Relaxed structures from a DFT study of these cases, among others:
- the (010) surface of ScSi (Cmcm)
- the (111) surface of ScSi (Cmcm)
- the (001) surface of ScSi (Cmcm)
- the (131) surface of ScSi (Cmcm)
- the (201) surface of ScSi (Cmcm)
- the (021) surface of ScSi (Cmcm)
- the (130) surface of ScSi (Cmcm)
- the (110) surface of ScSi (Cmcm)

They can include metastable forms and reference structures, such as a clean host or a free molecule. Learned potentials proposed many of the starting structures, and made any amorphous part.

A slab (6 Sc and 4 Si atoms), relaxed in rev-vdW-DF2 with the first 2 atoms held:
10
Lattice="3.6582 0 0 0 3.9753 0 0 0 26" pbc="T T F"
Sc 0.915 0 10.935
Sc 2.744 1.988 13.126
Sc 0.914 1.989 6.149
Sc 2.744 0.001 8.101
Si 0.914 1.988 8.775
Si 2.744 1.988 10.375
Si 0.915 0 13.686
Si 2.744 0 15.286
Sc 0.914 1.988 15.959
Sc 2.743 0 17.912

A slab (6 Sc and 6 Si atoms), relaxed in rev-vdW-DF2 with the first 4 atoms held:
12
Lattice="3.6582 0 0 0 3.9753 0 0 0 26" pbc="T T F"
Sc 2.744 0 10.935
Si 0.915 1.988 11.497
Si 2.744 1.988 13.117
Sc 0.915 0 13.679
Sc 2.739 1.99 6.113
Si 0.91 0.002 6.509
Si 2.74 0.002 8.184
Sc 0.911 1.989 8.739
Sc 2.747 1.987 15.875
Si 0.918 3.975 16.43
Si 2.746 3.975 18.106
Sc 0.916 1.987 18.501

A slab (6 Sc and 8 Si atoms), relaxed in rev-vdW-DF2 with the first 2 atoms held:
14
Lattice="3.6582 0 0 0 3.9753 0 0 0 30" pbc="T T F"
Sc 0.915 1.988 13.117
Sc 2.744 0 15.308
Si 0.916 1.989 6.051
Si 2.745 1.989 7.619
Sc 0.916 0.001 8.133
Sc 2.744 1.989 10.373
Si 0.915 0.001 10.936
Si 2.744 0 12.547
Si 0.915 1.988 15.878
Si 2.744 1.988 17.488
Sc 0.914 0 18.051
Sc 2.744 1.988 20.292
Si 0.915 0 20.805
Si 2.744 0 22.373

A slab (6 Sc and 6 Si atoms), relaxed in rev-vdW-DF2 with the first 2 atoms held:
12
Lattice="3.6582 0 0 0 3.9753 0 0 0 27" pbc="T T F"
Sc 0.915 1.988 11.497
Sc 2.744 0 13.688
Si 2.747 1.989 6.065
Sc 0.918 0.002 6.433
Sc 2.745 1.988 8.738
Si 0.915 0 9.327
Si 2.744 0 10.928
Si 0.914 1.988 14.257
Si 2.743 1.988 15.858
Sc 0.914 0 16.447
Sc 2.741 1.987 18.752
Si 0.912 0 19.12

A slab (8 Sc and 10 Si atoms), relaxed in rev-vdW-DF2 with the first 4 atoms held:
18
Lattice="3.6582 0 0 0 5.3201 0 0 0 29" pbc="T T F"
Sc 0.915 2.939 12.346
Si 0.915 0.385 13.375
Si 2.744 4.203 13.98
Sc 2.744 1.649 15.009
Si 0.915 2.647 6.091
Si 2.744 1.288 6.596
Sc 2.744 4.009 7.591
Sc 0.915 1.444 8.716
Si 0.915 4.215 9.665
Si 2.744 2.734 10.293
Sc 2.744 0.175 11.324
Sc 0.915 4.42 16.03
Si 0.915 1.862 17.06
Si 2.744 0.382 17.691
Sc 2.744 3.152 18.637
Sc 0.915 0.591 19.765
Si 0.915 3.312 20.757
Si 2.744 1.953 21.264

A slab (8 Sc and 8 Si atoms), relaxed in rev-vdW-DF2 with the first 4 atoms held:
16
Lattice="3.6582 0 0 0 5.3201 0 0 0 28" pbc="T T F"
Sc 0.915 2.939 11.741
Si 0.915 0.385 12.77
Si 2.744 4.203 13.375
Sc 2.744 1.649 14.403
Si 2.743 1.361 6.062
Sc 2.744 4.021 6.972
Sc 0.915 1.451 8.069
Si 0.915 4.193 9.043
Si 2.744 2.734 9.701
Sc 2.744 0.153 10.711
Sc 0.914 4.435 15.434
Si 0.915 1.854 16.444
Si 2.743 0.394 17.101
Sc 2.743 3.136 18.076
Sc 0.916 0.565 19.173
Si 0.91 3.225 20.082

A slab (8 Sc and 6 Si atoms), relaxed in rev-vdW-DF2 with the first 4 atoms held:
14
Lattice="3.6582 0 0 0 5.3201 0 0 0 26" pbc="T T F"
Sc 0.915 2.939 10.713
Si 0.915 0.385 11.741
Si 2.744 4.203 12.346
Sc 2.744 1.649 13.375
Sc 2.744 4.068 6.087
Sc 0.915 1.466 7.017
Si 0.914 4.249 8.069
Si 2.744 2.725 8.644
Sc 2.744 0.177 9.69
Sc 0.915 4.412 14.397
Si 0.915 1.864 15.443
Si 2.744 0.34 16.019
Sc 2.744 3.122 17.071
Sc 0.915 0.521 18

A slab (8 Sc and 8 Si atoms), relaxed in rev-vdW-DF2 with the first 2 atoms held:
16
Lattice="3.6582 0 0 0 5.3201 0 0 0 27" pbc="T T F"
Sc 2.744 0.164 12.35
Sc 0.915 2.939 13.375
Sc 0.915 5.277 6.226
Si 0.915 2.649 6.877
Si 2.744 1.252 7.664
Sc 2.744 4.024 8.655
Sc 0.915 1.456 9.68
Si 0.915 4.22 10.72
Si 2.744 2.724 11.321
Si 0.915 0.381 14.405
Si 2.744 4.205 15.006
Sc 2.744 1.65 16.047
Sc 0.915 4.403 17.072
Si 0.915 1.856 18.062
Si 2.744 0.46 18.849
Sc 2.744 3.151 19.501

A slab (8 Sc and 8 Si atoms), relaxed in rev-vdW-DF2 with the first 4 atoms held:
16
Lattice="3.9753 0 0 -1.9876 4.9349 0 0 0 26" pbc="T T F"
Sc 0 1.372 11.487
Si 0 4.125 11.487
Si 1.988 0.81 13.316
Sc 1.988 3.563 13.316
Si 1.988 0.612 5.874
Sc 1.988 3.555 6.009
Sc 0 1.347 7.781
Si 0 4.133 7.793
Si 1.988 0.803 9.653
Sc 1.988 3.547 9.652
Sc 0 1.387 15.152
Si 0 4.13 15.15
Si 1.988 0.8 17.011
Sc 1.988 3.586 17.022
Sc 0 1.378 18.795
Si 0 4.32 18.929

A slab (12 Sc and 10 Si atoms), relaxed in rev-vdW-DF2 with the first 4 atoms held:
22
Lattice="3.9753 0 0 -1.9876 6.1429 0 0 0 28" pbc="T T F"
Sc 1.988 5.13 12.042
Si 0 3.589 13.177
Si 0 1.198 13.682
Sc 0 5.8 14.816
Sc 1.988 6.13 6.104
Sc 0 3.375 6.3
Si 1.988 1.769 7.1
Si 0 5.576 7.821
Sc 1.988 4.019 8.906
Sc 0 1.194 9.067
Si 0 5.794 10.255
Si 0 3.386 10.738
Sc 1.988 1.846 11.874
Sc 1.988 2.941 14.985
Si 0 1.401 16.121
Si 1.988 5.136 16.603
Sc 0 3.594 17.791
Sc 1.988 0.768 17.953
Si 1.988 5.355 19.038
Si 1.988 3.019 19.758
Sc 0 1.413 20.558
Sc 0 4.8 20.754

A slab (10 Sc and 10 Si atoms), relaxed in rev-vdW-DF2 with the first 4 atoms held:
20
Lattice="3.9753 0 0 -1.9876 6.1429 0 0 0 28" pbc="T T F"
Sc 1.988 5.13 11.878
Si 0 3.589 13.012
Si 0 1.198 13.517
Sc 0 5.8 14.652
Sc 0 3.296 6.261
Si 1.987 1.791 6.998
Si 0 5.62 7.639
Sc 1.988 4.006 8.787
Sc 0 1.195 8.852
Si 0 5.78 10.05
Si 0 3.377 10.566
Sc 1.988 1.839 11.717
Sc 1.988 2.947 14.812
Si 0 1.409 15.964
Si 1.988 5.148 16.479
Sc 1.988 0.777 17.743
Sc 0 3.588 17.678
Si 1.987 5.306 18.891
Si 1.987 2.992 19.532
Sc 0 1.487 20.269

A slab (8 Sc and 10 Si atoms), relaxed in rev-vdW-DF2 with the first 4 atoms held:
18
Lattice="3.9753 0 0 -1.9876 6.1429 0 0 0 26" pbc="T T F"
Sc 1.988 5.13 10.743
Si 0 3.589 11.878
Si 0 1.198 12.383
Sc 0 5.8 13.517
Si 1.988 1.792 6.132
Si -0.001 5.649 6.481
Sc 1.987 4.02 7.556
Sc 0 1.114 7.822
Si 0 5.734 8.905
Si 0 3.385 9.447
Sc 1.988 1.829 10.596
Sc 1.988 2.959 13.664
Si 0 1.403 14.813
Si 1.988 5.197 15.355
Sc 0.001 3.674 16.438
Sc 1.988 0.768 16.704
Si 1.988 5.282 17.779
Si 1.989 2.995 18.127

A slab (10 Sc and 10 Si atoms), relaxed in rev-vdW-DF2 with the first 4 atoms held:
20
Lattice="3.9753 0 0 -1.9876 6.1429 0 0 0 28" pbc="T T F"
Si 0 3.377 11.878
Sc 1.988 1.836 13.012
Sc 1.988 5.13 13.177
Si 0 3.589 14.312
Si 1.988 1.85 6.06
Sc 0 0.172 7.086
Sc 0 3.322 7.26
Si 1.988 1.831 8.443
Si 0 5.565 8.887
Sc 1.988 4.026 10.079
Sc 0 1.17 10.248
Si 0 5.764 11.361
Si 0 1.202 14.828
Sc 0 5.795 15.941
Sc 1.988 2.939 16.111
Si 0 1.4 17.302
Si 1.988 5.134 17.746
Sc 0.001 3.643 18.929
Sc 1.988 0.65 19.103
Si 1.988 5.114 20.129

A slab (12 Sc and 10 Si atoms), relaxed in rev-vdW-DF2 with the first 4 atoms held:
22
Lattice="5.3201 0 0 -3.8349 5.1942 0 0 0 27" pbc="T T F"
Sc 2.514 3.187 11.771
Si 1.25 0.739 11.918
Si 1.233 5.074 13.643
Sc -0.031 2.626 13.791
Sc 2.344 0.178 6.193
Si -0.282 0.778 6.613
Sc 1.043 3.207 6.693
Sc -1.528 2.594 8.542
Si -0.235 5.046 8.475
Sc 1.037 0.582 9.147
Si 1.267 3.309 9.343
Si -0.251 2.464 11.039
Sc 3.817 0.022 11.192
Sc 2.501 0.597 14.37
Si 2.734 3.349 14.523
Si 1.215 2.504 16.219
Sc 5.281 0.037 16.415
Sc -1.309 3.219 17.02
Si 2.718 0.766 17.087
Sc 1.44 2.606 18.87
Si -2.555 5.035 18.949
Sc 3.973 0.439 19.369

A slab (10 Sc and 10 Si atoms), relaxed in rev-vdW-DF2 with the first 4 atoms held:
20
Lattice="5.3201 0 0 -3.8349 5.1942 0 0 0 26" pbc="T T F"
Sc 2.514 3.187 11.194
Si 1.25 0.739 11.342
Si 1.233 5.074 13.067
Sc -0.031 2.626 13.215
Si -0.485 0.931 6.096
Sc 1.019 3.258 6.134
Si -0.311 5.042 7.75
Sc -1.498 2.585 8.105
Sc 0.993 0.589 8.552
Si 1.265 3.341 8.759
Si -0.257 2.463 10.49
Sc 3.805 0.024 10.589
Sc 2.512 0.595 13.82
Si 2.74 3.35 13.919
Si 1.217 2.472 15.65
Sc 0.005 0.03 15.857
Sc -1.339 3.229 16.304
Si 2.793 0.772 16.658
Sc 1.464 2.556 18.275
Si -2.353 4.883 18.313

A slab (8 Sc and 10 Si atoms), relaxed in rev-vdW-DF2 with the first 4 atoms held:
18
Lattice="5.3201 0 0 -3.8349 5.1942 0 0 0 26" pbc="T T F"
Sc 2.514 3.187 11.046
Si 1.25 0.739 11.194
Si 1.233 5.074 12.919
Sc -0.031 2.626 13.067
Si -0.159 1.031 6.179
Si -0.125 5.148 7.67
Sc -1.467 2.7 7.806
Sc 1.115 0.579 8.498
Si 1.193 3.34 8.528
Si -0.227 2.463 10.311
Sc 3.798 0.008 10.475
Sc 2.52 0.611 13.637
Si 2.709 3.35 13.801
Sc 5.201 0.04 15.616
Si 1.289 2.472 15.585
Sc -1.369 3.112 16.307
Si 2.607 0.664 16.442
Si -2.678 4.779 17.934

A slab (12 Sc and 12 Si atoms), relaxed in rev-vdW-DF2 with the first 4 atoms held:
24
Lattice="5.3201 0 0 -3.8349 5.1942 0 0 0 27" pbc="T T F"
Sc 1.029 0.569 11.918
Si 1.25 3.315 12.066
Si -0.252 2.457 13.791
Sc 3.804 0.009 13.939
Si -1.65 5.084 5.933
Sc 2.358 2.595 6.23
Si -0.294 3.272 6.739
Sc 4.896 0.492 6.76
Si -1.719 2.425 8.615
Sc -1.53 5.165 8.731
Sc 1.023 3.147 9.303
Si -0.239 0.693 9.47
Si -0.253 5.029 11.194
Sc -1.51 2.582 11.345
Sc 2.508 3.189 14.512
Si 1.25 0.742 14.664
Si 1.236 5.077 16.387
Sc -0.026 2.623 16.555
Sc 2.527 0.606 17.126
Si 2.716 3.345 17.242
Sc 5.256 0.084 19.097
Si 1.29 2.499 19.118
Sc -1.362 3.175 19.627
Si 2.647 0.687 19.924

A slab (12 Sc and 10 Si atoms), relaxed in rev-vdW-DF2 with the first 4 atoms held:
22
Lattice="3.6582 0 0 0 7.7401 0 0 0 27" pbc="T T F"
Sc 2.744 0.372 11.49
Si 2.744 5.19 11.903
Si 0.915 1.545 13.19
Sc 0.915 6.363 13.604
Sc 0.914 5.051 6.131
Sc 2.743 1.953 6.451
Si 2.743 6.891 6.786
Si 0.914 3.143 8.084
Sc 0.914 0.212 8.518
Sc 2.743 5.059 8.932
Si 2.743 2.129 9.358
Si 0.914 6.216 10.66
Sc 0.914 3.3 11.066
Sc 2.744 3.435 14.027
Si 2.744 0.518 14.433
Si 0.915 4.606 15.735
Sc 0.915 1.675 16.161
Sc 2.744 6.522 16.576
Si 2.744 3.59 17.01
Si 0.915 7.583 18.307
Sc 0.915 4.781 18.642
Sc 2.744 1.682 18.962

A slab (10 Sc and 10 Si atoms), relaxed in rev-vdW-DF2 with the first 4 atoms held:
20
Lattice="3.6582 0 0 0 7.7401 0 0 0 26" pbc="T T F"
Sc 2.744 0.372 11.069
Si 2.744 5.19 11.483
Si 0.915 1.545 12.769
Sc 0.915 6.363 13.183
Sc 2.743 1.81 6.146
Si 2.747 6.913 6.358
Si 0.915 3.138 7.64
Sc 0.915 0.229 8.168
Sc 2.744 5.066 8.433
Si 2.744 2.153 8.953
Si 0.915 6.188 10.242
Sc 0.915 3.312 10.639
Sc 2.744 3.422 13.613
Si 2.744 0.547 14.01
Si 0.915 4.581 15.298
Sc 0.915 1.667 15.819
Sc 2.743 6.504 16.084
Si 2.744 3.596 16.612
Si 0.909 7.56 17.894
Sc 0.916 4.924 18.106

A slab (10 Sc and 12 Si atoms), relaxed in rev-vdW-DF2 with the first 4 atoms held:
22
Lattice="3.6582 0 0 0 7.7401 0 0 0 27" pbc="T T F"
Si 0.915 6.222 12.356
Sc 0.915 3.3 12.769
Sc 2.744 0.372 13.19
Si 2.744 5.19 13.604
Si 2.745 3.781 6.117
Si 0.914 0.002 7.304
Sc 0.915 4.982 7.609
Sc 2.743 1.951 8.069
Si 2.743 6.838 8.554
Si 0.914 3.162 9.801
Sc 0.914 0.256 10.268
Sc 2.744 5.05 10.646
Si 2.744 2.158 11.053
Si 0.914 1.515 14.907
Sc 0.915 6.361 15.313
Sc 2.744 3.417 15.693
Si 2.744 0.509 16.158
Si 0.914 4.575 17.406
Sc 0.914 1.722 17.891
Sc 2.744 6.432 18.353
Si 2.743 3.671 18.657
Si 0.916 7.635 19.844

A slab (12 Sc and 12 Si atoms), relaxed in rev-vdW-DF2 with the first 4 atoms held:
24
Lattice="3.6582 0 0 0 7.7401 0 0 0 27" pbc="T T F"
Sc 2.744 5.05 11.903
Si 2.744 2.127 12.317
Si 0.915 6.222 13.604
Sc 0.915 3.3 14.017
Si 0.915 4.681 5.993
Sc 0.915 1.924 6.473
Sc 2.744 6.647 6.819
Si 2.744 3.784 7.283
Si 0.915 0.1 8.503
Sc 0.915 4.927 8.977
Sc 2.744 2 9.353
Si 2.744 6.823 9.768
Si 0.915 3.152 11.075
Sc 0.915 0.239 11.478
Sc 2.744 0.371 14.442
Si 2.744 5.198 14.846
Si 0.915 1.526 16.152
Sc 0.914 6.35 16.568
Sc 2.744 3.423 16.944
Si 2.744 0.51 17.418
Si 0.915 4.566 18.638
Sc 0.914 1.702 19.102
Sc 2.744 6.426 19.448
Si 2.744 3.669 19.928

A slab (12 Sc and 14 Si atoms), relaxed in rev-vdW-DF2 with the first 4 atoms held:
26
Lattice="5.4024 0 0 -4.3878 6.3763 0 0 0 26" pbc="T T F"
Sc -2.543 5.234 11.91
Si 0.382 1.398 12.25
Si 0.158 5.669 12.266
Sc 3.083 1.833 12.606
Si 1.368 0.168 6.051
Si 1.255 4.491 6.054
Sc 4.086 0.482 6.354
Sc 1.382 2.275 7.683
Si -1.336 2.748 8.066
Si -0.046 4.788 8.069
Sc -2.745 5.238 8.447
Sc 4.298 0.554 9.84
Si 1.602 1.011 10.176
Si 2.864 3.086 10.152
Sc 0.152 3.536 10.523
Sc 0.389 3.532 13.993
Si -1.062 6.056 14.34
Si -2.324 3.981 14.364
Sc 0.63 0.137 14.676
Sc 3.285 1.829 16.069
Si 0.586 2.279 16.447
Si 1.877 4.319 16.45
Sc -0.842 4.792 16.834
Sc 0.842 0.209 18.162
Si 3.561 0.523 18.465
Si -0.715 2.576 18.462

A slab (14 Sc and 12 Si atoms), relaxed in rev-vdW-DF2 with the first 8 atoms held:
26
Lattice="5.4024 0 0 -4.3878 6.3763 0 0 0 27" pbc="T T F"
Sc 4.322 0.562 11.554
Si 1.621 0.997 11.91
Si 2.859 3.103 11.894
Sc 0.158 3.538 12.25
Sc -2.543 5.234 13.637
Si 0.382 1.398 13.977
Si 0.158 5.669 13.993
Sc 3.083 1.833 14.333
Sc 1.227 2.241 6.249
Sc -1.557 3.92 7.457
Si 1.523 0.066 7.636
Si 1.126 4.481 7.677
Sc 4.165 0.617 8.03
Sc 1.409 2.263 9.451
Si -1.298 2.702 9.842
Si -0.065 4.828 9.817
Sc -2.78 5.255 10.161
Sc 0.395 3.517 15.727
Si -1.087 6.07 16.045
Si -2.32 3.944 16.07
Sc 0.593 0.132 16.437
Sc 3.239 1.778 17.858
Si 1.89 4.29 18.21
Si 0.479 2.329 18.251
Sc -0.829 4.851 18.43
Sc 0.774 0.154 19.639

A slab (14 Sc and 14 Si atoms), relaxed in rev-vdW-DF2 with the first 4 atoms held:
28
Lattice="5.4024 0 0 -4.3878 6.3763 0 0 0 27" pbc="T T F"
Sc 4.322 0.562 12.25
Si 1.621 0.997 12.606
Si 2.859 3.103 12.59
Sc 0.158 3.538 12.946
Sc 0.928 5.757 6.109
Si 4.013 1.821 6.252
Si -1.777 6.237 6.283
Sc 1.252 2.212 6.794
Sc -1.518 3.985 8.001
Si 1.175 4.392 8.405
Si 1.416 0.114 8.458
Sc 4.092 0.594 8.784
Sc 1.389 2.265 10.182
Si -1.31 2.725 10.517
Si -0.062 4.81 10.5
Sc -2.754 5.233 10.87
Sc -2.556 5.244 14.326
Si 0.387 1.375 14.679
Si 0.154 5.666 14.696
Sc 3.091 1.835 15.014
Sc 0.388 3.506 16.412
Si -2.339 3.986 16.738
Si -1.084 6.084 16.791
Sc 0.595 0.115 17.195
Sc 3.227 1.888 18.402
Si 0.466 2.279 18.943
Si 1.869 4.239 18.913
Sc -0.836 4.719 19.087

A slab (16 Sc and 16 Si atoms), relaxed in rev-vdW-DF2 with the first 8 atoms held:
32
Lattice="3.6582 0 0 0 9.8698 0 0 0 27" pbc="T T F"
Si 0.915 0.81 11.963
Sc 0.915 3.563 11.963
Sc 2.744 6.307 11.963
Si 2.744 9.06 11.963
Sc 2.744 1.372 13.951
Si 2.744 4.125 13.951
Si 0.915 5.745 13.951
Sc 0.915 8.498 13.951
Si 2.744 4.188 5.949
Si 0.914 5.683 5.95
Sc 2.743 1.393 6.051
Sc 0.915 8.477 6.051
Si 0.914 0.812 7.971
Sc 0.914 3.566 7.993
Sc 2.744 6.304 7.993
Si 2.744 9.059 7.971
Sc 2.744 1.37 9.972
Si 2.744 4.127 9.973
Si 0.914 5.743 9.973
Sc 0.915 8.5 9.972
Si 0.915 0.809 15.94
Sc 0.915 3.565 15.941
Sc 2.744 6.305 15.941
Si 2.744 9.062 15.94
Sc 2.744 1.369 17.921
Si 2.744 4.124 17.943
Si 0.915 5.747 17.943
Sc 0.915 8.502 17.921
Sc 0.915 3.543 19.862
Sc 2.744 6.329 19.863
Si 0.914 0.748 19.964
Si 2.744 9.123 19.964

A slab (15 Sc and 15 Si atoms), relaxed in rev-vdW-DF2 with the first 6 atoms held:
30
Lattice="6.4565 0 0 -1.0872 6.3643 0 0 0 26" pbc="T T F"
Si 2.212 1.366 11.24
Sc 3.229 5.955 11.24
Si -0.062 1.182 12.113
Sc 4.29 2.957 12.113
Sc 1.156 3.498 12.986
Si 5.509 5.274 12.986
Si 3.043 2.649 5.993
Sc 5.027 0.702 6.144
Si 0.812 2.182 6.711
Sc 5.119 3.879 7.003
Si -0.129 6.292 7.565
Sc 1.982 4.478 7.803
Sc 3.072 1.527 8.601
Si 4.073 6.089 8.619
Sc -0.049 2.047 9.447
Si 4.287 3.825 9.54
Sc -0.094 5.433 10.339
Si 2 3.638 10.382
Si 3.234 5.1 13.844
Sc 2.198 0.497 13.886
Si 3.434 2.814 14.685
Sc 5.544 1.023 14.778
Si 1.166 2.644 15.607
Sc 5.495 4.399 15.624
Sc 2.402 4.976 16.422
Si 1.346 0.386 16.661
Sc 3.521 1.984 17.222
Si 5.555 0.151 17.514
Sc 0.18 2.61 18.081
Si 4.384 4.238 18.232
